Relaxed crystal structures

SrCa3Ni (P-1), relaxed in r2SCAN+rVV10:
{"group": "P-1", "cell": {"a": 6.704, "b": 7.147, "c": 7.811, "alpha": 100.65, "beta": 101.85, "gamma": 93.67}, "sites": [["Sr", "2i", 0.231, 0.0982, 0.3646], ["Ca", "2i", 0.2126, 0.5772, 0.1785], ["Ca", "2i", 0.2475, 0.6247, 0.7001], ["Ca", "2i", 0.3079, 0.1482, 0.8919], ["Ni", "2i", 0.0484, 0.8446, 0.9652]]}

MgTi4Co5 (P4/mmm), relaxed in r2SCAN+rVV10:
{"group": "P4/mmm", "cell": {"a": 2.976, "c": 15.03}, "sites": [["Mg", "1a", 0, 0, 0], ["Ti", "2g", 0, 0, 0.1994], ["Ti", "2g", 0, 0, 0.4001], ["Co", "1d", 0.5, 0.5, 0.5], ["Co", "2h", 0.5, 0.5, 0.1146], ["Co", "2h", 0.5, 0.5, 0.3043]]}

Ta4Fe3 (P6/mmm), relaxed in r2SCAN+rVV10:
{"group": "P6/mmm", "cell": {"a": 4.863, "c": 5.068}, "sites": [["Ta", "2c", "1/3", "2/3", 0], ["Ta", "2e", 0, 0, 0.2482], ["Fe", "3g", 0.5, 0, 0.5]]}

Ta4Co3 (P6/mmm), relaxed in r2SCAN+rVV10:
{"group": "P6/mmm", "cell": {"a": 4.828, "c": 5.011}, "sites": [["Ta", "2c", "1/3", "2/3", 0], ["Ta", "2e", 0, 0, 0.2506], ["Co", "3g", 0.5, 0, 0.5]]}

FeNiSi (Pnma), relaxed in r2SCAN+rVV10:
{"group": "Pnma", "cell": {"a": 5.547, "b": 3.558, "c": 6.858}, "sites": [["Fe", "4c", 0.0393, 0.25, 0.1832], ["Ni", "4c", 0.1452, 0.25, 0.5587], ["Si", "4c", 0.2437, 0.25, 0.8761]]}

MnIr7 (Fm-3m), relaxed in r2SCAN+rVV10:
{"group": "Fm-3m", "cell": {"a": 7.647}, "sites": [["Mn", "4a", 0, 0, 0], ["Ir", "4b", 0.5, 0.5, 0.5], ["Ir", "24d", 0, 0.25, 0.25]]}

MgTi4Co5 (R-3m), relaxed in r2SCAN+rVV10:
{"group": "R-3m", "cell": {"a": 4.203, "c": 25.775}, "sites": [["Mg", "3a", 0, 0, 0], ["Ti", "6c", 0, 0, 0.2006], ["Ti", "6c", 0, 0, 0.3973], ["Co", "6c", 0, 0, 0.1027], ["Co", "6c", 0, 0, 0.2964], ["Co", "3b", 0, 0, 0.5]]}

TiCo (Pm-3m), relaxed in r2SCAN+rVV10:
{"group": "Pm-3m", "cell": {"a": 2.979}, "sites": [["Ti", "1a", 0, 0, 0], ["Co", "1b", 0.5, 0.5, 0.5]]}

TiCo (Pm-3m), no spin, relaxed in r2SCAN+rVV10:
{"group": "Pm-3m", "cell": {"a": 2.942}, "sites": [["Ti", "1a", 0, 0, 0], ["Co", "1b", 0.5, 0.5, 0.5]]}
